Relaxed surfaces of AlIn3O6 (Ia-3)

Miller indices refer to the conventional cell with roughly a = 9.8 Å. A slab's termination, or an adsorbate's site, needn't be the most stable one. Unless it was free, the lattice is the bulk crystal's, which may come from another functional.

A (111) slab (16 Al, 48 In and 96 O atoms), relaxed in r2SCAN:
160
Lattice="13.8985 0 0 6.9492 12.0364 0 0 0 24.8343" pbc="T T F"
O 13.905 1.743 7.157
O 8.455 11.159 7.157
O 19.335 11.171 7.157
O 3.515 1.825 7.42
O 10.56 2.132 7.42
O 6.772 8.079 7.42
O 6.702 1.923 7.591
O 8.882 4.843 7.591
O 5.263 5.271 7.591
O 11.752 4.889 7.744
O 17.687 7.733 7.744
O 12.256 11.451 7.744
In 8.646 2.756 7.898
In 5.012 3.171 7.898
In 7.189 6.11 7.898
Al 0 0 7.995
In 10.753 0.124 8.025
In 1.68 2.662 8.025
In 8.415 9.25 8.025
In 12.381 2.846 8.206
In 19.142 9.299 8.206
In 10.173 11.928 8.206
Al 6.846 0.196 8.325
Al 10.306 5.831 8.325
Al 3.696 6.01 8.325
In 13.498 5.825 8.418
In 16.004 8.778 8.418
In 12.193 9.471 8.418
O 8.657 0.551 8.547
O 3.098 4.264 8.547
O 15.386 6.7 8.495
O 9.093 7.222 8.547
O 12.008 7.398 8.495
O 14.301 9.974 8.495
O 14.164 3.859 9.066
O 10.159 9.877 9.066
O 17.372 10.337 9.066
O 1.485 0.841 9.159
O 12.427 0.866 9.159
O 6.935 10.329 9.159
O 5.474 3.156 9.982
O 8.428 3.162 9.982
O 6.946 5.718 9.982
O 6.639 0.144 10.154
O 10.454 5.677 10.154
O 3.755 6.215 10.154
O 12.087 3.367 10.52
O 18.837 8.783 10.52
O 10.772 11.922 10.52
O 13.518 5.91 10.567
O 15.92 8.752 10.567
O 12.258 9.411 10.567
In 8.454 1.144 10.781
In 3.713 4.143 10.781
In 8.681 6.75 10.781
In 15.555 6.69 10.776
In 11.915 7.257 10.776
In 14.226 10.126 10.776
Al 6.949 4.012 10.986
Al 13.841 3.977 10.994
Al 17.433 9.998 10.994
Al 10.422 10.098 10.994
In 1.986 0.838 11.184
In 5.186 1.303 11.23
In 12.18 1.301 11.184
In 10.178 3.84 11.23
In 5.484 6.894 11.23
In 6.682 9.898 11.184
O 15.65 4.654 11.437
O 10.104 8.192 11.437
O 15.941 11.226 11.437
O 14.212 2.13 11.465
O 8.638 10.7 11.465
O 18.846 11.243 11.465
O 10.103 1.788 11.906
O 3.446 2.393 11.906
O 7.299 7.856 11.906
O 6.945 2.313 11.979
O 5.48 4.865 11.979
O 8.423 4.858 11.979
O 13.549 4.181 12.928
O 12.425 7.179 12.855
O 15.368 7.171 12.855
O 17.402 9.643 12.928
O 13.903 9.723 12.855
O 10.745 10.249 12.928
O 2.002 0.794 13.369
O 4.907 0.81 13.398
O 12.21 1.337 13.369
O 10.743 3.844 13.398
O 5.198 7.382 13.398
O 6.636 9.906 13.369
In 15.363 5.142 13.604
In 10.67 8.197 13.604
In 15.662 10.734 13.604
In 14.166 2.139 13.651
In 8.668 10.736 13.651
In 18.862 11.198 13.651
Al 10.426 1.938 13.84
Al 3.415 2.038 13.84
Al 13.898 8.024 13.849
Al 7.007 8.06 13.84
In 6.622 1.911 14.058
In 8.933 4.779 14.058
In 5.293 5.347 14.058
In 12.167 5.287 14.054
In 17.135 7.894 14.054
In 12.393 10.893 14.054
O 10.076 0.115 14.315
O 8.59 2.625 14.267
O 2.01 3.253 14.315
O 4.928 3.285 14.267
O 7.33 6.126 14.267
O 8.761 8.669 14.315
O 17.093 5.821 14.681
O 10.394 6.359 14.681
O 14.209 11.892 14.681
O 13.902 6.318 14.853
O 12.42 8.874 14.853
O 15.374 8.88 14.853
O 13.913 1.707 15.676
O 8.42 11.171 15.676
O 19.362 11.195 15.676
O 3.475 1.699 15.769
O 10.689 2.16 15.769
O 6.683 8.177 15.769
O 6.546 2.062 16.34
O 8.839 4.638 16.34
O 11.755 4.815 16.287
O 5.462 5.336 16.34
O 17.75 7.773 16.287
O 12.191 11.486 16.287
In 8.654 2.566 16.416
In 4.844 3.259 16.416
In 7.349 6.212 16.416
Al 17.152 6.027 16.509
Al 10.542 6.205 16.509
Al 14.002 11.841 16.509
In 10.675 0.109 16.629
In 1.706 2.737 16.629
In 8.467 9.19 16.629
Al 0 0 16.84
In 12.433 2.786 16.809
In 19.167 9.374 16.809
In 10.095 11.912 16.809
In 13.659 5.926 16.936
In 15.835 8.866 16.936
In 12.201 9.281 16.936
O 8.592 0.586 17.09
O 3.161 4.303 17.09
O 9.095 7.148 17.09
O 15.585 6.766 17.243
O 11.965 7.193 17.243
O 14.145 10.114 17.243
O 14.075 3.957 17.415
O 10.288 9.905 17.415
O 17.332 10.211 17.415
O 1.513 0.866 17.677
O 12.392 0.878 17.677
O 6.942 10.293 17.677

A (110) slab (8 Al, 24 In and 48 O atoms), relaxed in r2SCAN with the first 34 atoms held:
80
Lattice="8.511 0 0 -2.837 8.0243 0 0 0 27.0957" pbc="T T F"
O 0.958 1.33 10.858
In 7.302 1.299 10.914
In 1.628 5.311 10.914
O 6.608 3.352 10.97
O 3.771 4.795 11.183
In -1.628 7.169 11.17
O 4.716 7.233 11.169
O 3.355 2.202 12.341
O 0.934 3.889 12.326
In 4.046 0.148 12.395
O 6.192 5.651 12.637
Al 1.419 2.006 12.651
Al 4.256 6.018 12.651
O 2.319 6.385 12.666
In -1.209 3.864 12.907
O 1.903 0.123 12.976
O -0.518 1.81 12.962
O 3.795 4.804 14.134
In 1.628 4.867 14.133
O 4.74 7.241 14.119
O 4.74 0.66 14.333
O 1.879 2.683 14.444
In 4.046 2.713 14.389
In -1.628 6.726 14.389
In 6.883 1.151 14.645
O 6.101 3.173 14.643
O -0.427 4.876 14.658
O 1.879 6.133 15.815
O -0.518 7.853 15.801
In 4.046 6.166 15.87
Al 4.256 0 16.126
O -0.427 2.309 16.111
Al -1.419 4.012 16.126
O 6.101 5.716 16.14
O 5.492 1.458 6.464
In 7.256 0.857 7.218
O 0.853 0.842 7.253
In 4.188 2.669 7.369
O 2.336 3.587 7.393
O -0.928 4.767 7.373
O 4.772 6.835 7.535
In -1.59 6.79 7.556
In 1.139 5.247 7.721
O 0.471 7.238 7.804
In 1.267 2.194 8.834
O 5.175 3.872 8.781
O 7.495 2.161 8.857
O 3.378 1.608 9.085
Al -1.409 4.039 9.106
O 2.415 6.399 9.182
Al 1.268 7.912 9.312
In 4.459 5.894 9.396
O 0.527 4.163 9.505
O -1.875 5.878 9.543
O 5.229 0.817 10.622
In 4.483 2.874 10.631
O 0.401 7.111 10.707
In 1.627 1.829 16.311
O 6.196 0.175 16.493
O 3.811 1.882 16.484
O -0.431 4.843 17.597
In -1.241 6.848 17.639
O 6.118 3.103 17.655
O 3.776 5.273 17.741
In 1.608 5.317 17.893
O 0.901 7.394 17.866
In 7.277 1.305 17.993
O 1.948 3.219 18.04
O 0.864 0.766 18.083
In 4.074 3.085 18.288
Al 1.407 2.019 19.258
O 6.127 6.214 19.288
In 6.839 4.201 19.372
Al 4.233 5.962 19.397
O 3.805 7.893 19.391
O 3.115 1.491 19.737
O -0.242 2.623 19.676
In 1.718 7.915 19.698
O 2.308 5.898 19.883
O 4.756 4.2 19.957

A (111) slab (24 Al, 72 In and 144 O atoms), relaxed in r2SCAN with the first 80 atoms held:
240
Lattice="13.8985 0 0 6.9492 12.0364 0 0 0 30.5083" pbc="T T F"
O 12.431 7.16 12.844
O 15.381 7.185 12.844
O 13.884 9.728 12.844
O 13.573 4.183 12.935
O 17.388 9.663 12.935
O 10.734 10.226 12.935
O 1.992 0.791 13.375
O 4.943 0.783 13.351
O 12.217 1.33 13.375
O 10.749 3.889 13.351
O 5.156 7.365 13.351
O 6.639 9.915 13.375
In 14.155 2.154 13.627
In 15.38 5.163 13.627
In 10.68 8.172 13.627
In 8.687 10.738 13.627
In 15.636 10.738 13.627
In 18.854 11.181 13.627
Al 3.475 2.006 13.836
Al 10.424 2.006 13.836
Al 6.949 8.024 13.836
Al 13.898 8.024 13.836
In 6.693 1.858 14.045
In 8.943 4.867 14.045
In 5.212 5.311 14.045
In 12.161 5.311 14.045
In 17.117 7.876 14.045
In 12.417 10.886 14.045
O 10.099 0.123 14.32
O 8.631 2.683 14.296
O 2.007 3.229 14.32
O 4.957 3.221 14.296
O 7.26 6.133 14.296
O 8.742 8.684 14.32
O 17.062 5.822 14.736
O 10.409 6.385 14.736
O 14.224 11.865 14.736
O 13.913 6.321 14.827
O 12.416 8.863 14.827
O 15.366 8.889 14.827
O 13.884 1.703 15.681
O 8.432 11.197 15.681
O 19.38 11.172 15.681
O 3.489 1.639 15.772
O 10.734 2.202 15.772
O 6.624 8.195 15.772
O 6.639 1.891 16.212
O 8.941 4.804 16.212
O 11.892 4.795 16.188
O 5.268 5.342 16.212
O 17.698 7.901 16.188
O 12.105 11.377 16.188
In 10.68 0.148 16.464
In 1.737 2.713 16.464
In 8.687 2.713 16.464
In 4.956 3.157 16.464
In 7.205 6.166 16.464
In 8.43 9.175 16.464
Al 0 0 16.673
Al 6.949 0 16.673
Al 3.475 6.018 16.673
Al 10.424 6.018 16.673
In 12.417 2.861 16.882
In 13.642 5.87 16.882
In 15.892 8.879 16.882
In 12.161 9.323 16.882
In 19.11 9.323 16.882
In 10.168 11.889 16.882
O 15.58 6.695 17.133
O 11.906 7.233 17.133
O 14.209 10.145 17.133
O 8.742 0.66 17.157
O 3.149 4.135 17.157
O 8.956 7.241 17.157
O 14.224 3.841 17.573
O 10.113 9.834 17.573
O 17.359 10.397 17.573
O 12.416 0.839 17.664
O 1.468 0.864 17.664
O 6.964 10.333 17.664
O 13.905 1.742 7.157
O 8.455 11.159 7.157
O 19.335 11.171 7.157
O 3.517 1.822 7.419
O 10.562 2.135 7.419
O 6.769 8.08 7.419
O 6.705 1.921 7.584
O 8.882 4.846 7.584
O 5.26 5.269 7.584
O 11.755 4.888 7.741
O 17.686 7.736 7.741
O 12.255 11.449 7.741
In 8.648 2.758 7.893
In 5.014 3.168 7.893
In 7.186 6.11 7.893
Al 0 0 7.994
In 10.754 0.126 8.022
In 1.681 2.66 8.022
In 8.412 9.25 8.022
In 12.384 2.848 8.208
In 19.138 9.3 8.208
In 10.173 11.924 8.208
Al 6.848 0.192 8.318
Al 10.308 5.834 8.318
Al 3.692 6.01 8.318
In 13.501 5.824 8.414
In 16.002 8.78 8.414
In 12.192 9.469 8.414
O 8.66 0.553 8.542
O 3.099 4.26 8.542
O 15.389 6.7 8.489
O 9.089 7.223 8.542
O 12.007 7.396 8.489
O 14.3 9.977 8.489
O 14.17 3.861 9.064
O 10.157 9.871 9.064
O 17.368 10.341 9.064
O 1.487 0.841 9.158
O 12.427 0.868 9.158
O 6.934 10.328 9.158
O 5.476 3.149 9.978
O 8.433 3.168 9.978
O 6.939 5.72 9.978
O 6.643 0.143 10.144
O 10.453 5.681 10.144
O 3.752 6.212 10.144
O 12.091 3.371 10.519
O 18.832 8.786 10.519
O 10.772 11.917 10.519
O 13.523 5.909 10.563
O 15.918 8.757 10.563
O 12.254 9.407 10.563
In 8.463 1.145 10.773
In 3.71 4.135 10.773
In 15.559 6.69 10.773
In 8.675 6.756 10.773
In 11.913 7.253 10.773
In 14.224 10.13 10.773
Al 6.949 4.012 10.988
Al 13.847 3.984 10.997
Al 17.423 10 10.997
Al 10.425 10.089 10.997
In 1.992 0.839 11.182
In 5.197 1.299 11.22
In 12.176 1.306 11.182
In 10.175 3.851 11.22
In 5.475 6.887 11.22
In 6.68 9.892 11.182
O 15.66 4.656 11.446
O 10.101 8.183 11.446
O 15.934 11.234 11.446
O 14.215 2.13 11.454
O 8.636 10.697 11.454
O 18.845 11.245 11.454
O 10.105 1.798 11.915
O 3.454 2.386 11.915
O 7.289 7.852 11.915
O 6.967 2.311 11.973
O 5.467 4.848 11.973
O 8.414 4.878 11.973
O 5.484 3.146 18.536
O 8.432 3.177 18.536
O 6.932 5.714 18.536
O 6.609 0.172 18.594
O 10.445 5.638 18.594
O 3.794 6.226 18.594
O 12.137 3.368 19.062
O 13.582 5.894 19.054
O 15.901 8.816 19.054
O 18.812 8.827 19.062
O 12.212 9.363 19.054
O 10.747 11.878 19.062
In 8.423 1.138 19.289
In 3.723 4.173 19.289
In 8.702 6.726 19.289
In 15.62 6.719 19.327
In 11.907 7.186 19.327
In 14.168 10.168 19.327
Al 6.949 4.012 19.52
Al 13.949 4.041 19.512
Al 10.423 9.972 19.512
Al 17.323 10.06 19.512
In 1.986 0.771 19.735
In 5.223 1.268 19.735
In 12.238 1.334 19.735
In 10.189 3.89 19.735
In 5.436 6.879 19.735
In 6.624 9.931 19.735
O 14.273 2.115 19.946
O 8.594 10.654 19.946
O 18.828 11.303 19.946
O 15.706 4.654 19.989
O 10.076 8.144 19.989
O 15.914 11.275 19.989
O 10.147 1.813 20.364
O 3.446 2.343 20.364
O 7.255 7.881 20.364
O 6.96 2.305 20.531
O 5.465 4.857 20.531
O 8.423 4.875 20.531
O 13.627 4.163 21.444
O 12.411 7.184 21.35
O 15.37 7.157 21.35
O 13.914 9.732 21.35
O 17.378 9.72 21.444
O 10.691 10.19 21.444
O 1.892 0.629 22.019
O 4.809 0.801 21.966
O 12.408 1.324 22.019
O 10.8 3.764 21.966
O 5.239 7.471 21.966
O 6.548 10.084 22.019
In 14.296 2.2 22.094
In 8.656 10.592 22.094
In 18.744 11.281 22.094
Al 10.207 2.014 22.19
Al 3.59 2.19 22.19
Al 7.051 7.832 22.19
In 15.413 5.176 22.301
In 10.674 8.137 22.301
In 15.608 10.76 22.301
In 12.217 5.364 22.486
In 17.043 7.898 22.486
Al 13.898 8.024 22.515
In 12.436 10.81 22.486
In 6.713 1.914 22.615
In 8.885 4.856 22.615
In 5.25 5.266 22.615
O 10.111 0.289 22.768
O 2.144 3.136 22.768
O 8.593 8.612 22.768
O 8.638 2.755 22.924
O 5.016 3.178 22.924
O 7.193 6.103 22.924
O 17.235 5.89 23.089
O 10.382 6.202 23.089
O 14.079 11.981 23.089
O 13.892 6.282 23.352
O 12.393 8.901 23.352
O 15.411 8.89 23.352
